Relaxed crystal structures

Pb3TiO8 (P2/c), relaxed in r2SCAN+rVV10:
{"group": "P2/c", "cell": {"a": 9.839, "b": 5.798, "c": 5.284, "beta": 90.86}, "sites": [["Ti", "2e", 0, 0.1619, 0.25], ["Pb", "4g", 0.2382, 0.6882, 0.2393], ["Pb", "2f", 0.5, 0.1935, 0.25], ["O", "4g", 0.1016, 0.9004, 0.4389], ["O", "4g", 0.1245, 0.3746, 0.3877], ["O", "4g", 0.3633, 0.4187, 0.0545], ["O", "4g", 0.3765, 0.9153, 0.0612]]}

Tl2TiO5 (Pnma), relaxed in r2SCAN+rVV10:
{"group": "Pnma", "cell": {"a": 7.394, "b": 3.6, "c": 15.309}, "sites": [["Tl", "4c", 0.1008, 0.25, 0.0818], ["Tl", "4c", 0.328, 0.75, 0.2406], ["Ti", "4c", 0.1024, 0.25, 0.4242], ["O", "4c", 0.2325, 0.25, 0.3237], ["O", "4c", 0.3396, 0.25, 0.4938], ["O", "4c", 0.3734, 0.25, 0.1472], ["O", "4c", 0.0609, 0.75, 0.1746], ["O", "4c", 0.07, 0.75, 0.4539]]}

Tl2TiO5 (Pnma), relaxed in HSE06+D3:
{"group": "Pnma", "cell": {"a": 7.327, "b": 3.571, "c": 15.171}, "sites": [["Tl", "4c", 0.1012, 0.25, 0.0818], ["Tl", "4c", 0.3278, 0.75, 0.2409], ["Ti", "4c", 0.1024, 0.25, 0.4241], ["O", "4c", 0.2326, 0.25, 0.3236], ["O", "4c", 0.3409, 0.25, 0.4937], ["O", "4c", 0.3728, 0.25, 0.1475], ["O", "4c", 0.0611, 0.75, 0.1747], ["O", "4c", 0.07, 0.75, 0.454]]}

Tl2TiO5 (Pnma), relaxed in r2SCAN+rVV10:
{"group": "Pnma", "cell": {"a": 10.313, "b": 3.639, "c": 11.309}, "sites": [["Tl", "4c", 0.122, 0.25, 0.219], ["Tl", "4c", 0.1287, 0.25, 0.566], ["Ti", "4c", 0.1584, 0.25, 0.89], ["O", "4c", 0.512, 0.25, 0.1089], ["O", "4c", 0.2433, 0.25, 0.0496], ["O", "4c", 0.2461, 0.25, 0.7418], ["O", "4c", 0.4874, 0.25, 0.6435], ["O", "4c", 0.3059, 0.25, 0.3973]]}

Tl2TiO5 (C2/c), relaxed in r2SCAN+rVV10:
{"group": "C2/c", "cell": {"a": 11.341, "b": 5.238, "c": 7.34, "beta": 111.01}, "sites": [["Tl", "8f", 0.1549, 0.5328, 0.2995], ["Ti", "4a", 0, 0, 0], ["O", "8f", 0.0955, 0.2958, 0.4872], ["O", "8f", 0.1609, 0.8086, 0.623], ["O", "4e", 0, 0.8533, 0.25]]}

Y2TiO5 (C2/c), relaxed in r2SCAN+rVV10:
{"group": "C2/c", "cell": {"a": 11.721, "b": 5.213, "c": 7.383, "beta": 114.14}, "sites": [["Y", "8f", 0.1446, 0.5239, 0.2746], ["Ti", "4a", 0, 0, 0], ["O", "8f", 0.0773, 0.3109, 0.4675], ["O", "8f", 0.1664, 0.8336, 0.6334], ["O", "4e", 0, 0.8416, 0.25]]}
